Relaxed structures: SrCaPBr

One point defect at a time was put into SrCaPBr: Ca-on-Sr antisite; Br interstitial. The perfect cell has 32 atoms. Its lattice was held, and the atoms relaxed.

A neutral Ca-on-Sr antisite in SrCaPBr (P4/mmm), 32-atom cell, relaxed in PBEsol (VASP):
{"group": "I4/mmm", "cell": {"a": 12.26, "c": 11.71}, "sites": [["Br", "4d", 0, 0.5, 0.25], ["Br", "4e", 0, 0, 0.2451], ["Br", "8f", 0.25, 0.25, 0.25], ["Ca", "2a", 0, 0, 0], ["Ca", "16n", 0, 0.2488, 0.2493], ["P", "8i", 0, 0.2453, 0], ["P", "8j", 0, 0.2502, 0.5], ["Sr", "2b", 0, 0, 0.5], ["Sr", "4c", 0, 0.5, 0], ["Sr", "8h", 0.2493, 0.2493, 0]]}

A neutral Br interstitial in SrCaPBr (P4/mmm), 32-atom cell, relaxed in PBEsol (VASP):
33
Lattice="5.8552 0 8.6693 -5.8552 8.6693 0 -5.8552 0 8.6693" pbc="T T T"
Br -2.87 4.167 1.275
Sr -5.833 8.557 1.529
Ca -2.897 6.367 3.536
P -5.834 6.513 3.548
Ca -2.887 2.167 3.608
P -0.093 2.167 3.577
Sr -5.857 4.608 5.727
Br -2.921 0.111 5.84
Br -2.921 4.224 5.84
Sr 0.037 4.346 5.752
Br -2.987 8.063 5.806
Sr -5.819 8.658 5.752
Ca 2.933 2.167 7.45
P 0.198 2.167 7.903
Ca -2.479 2.167 7.95
Ca -2.917 6.411 8.028
P -5.884 6.494 8.017
P -0.028 6.51 8.017
Ca -8.772 6.592 8.028
Br -5.335 2.167 8.15
Br 2.985 0.168 9.944
Br -2.882 0.03 10.095
Br -2.882 4.305 10.095
Sr 0.064 4.363 10.091
Sr -5.791 8.641 10.091
Sr -5.833 4.447 10.198
Ca -3.166 2.167 12.054
P -5.834 6.491 12.217
Ca -2.897 6.637 12.205
P 0.059 2.167 12.285
P -1.35 2.167 13.965
Sr -5.857 8.396 14.396
Br -2.987 4.941 14.475
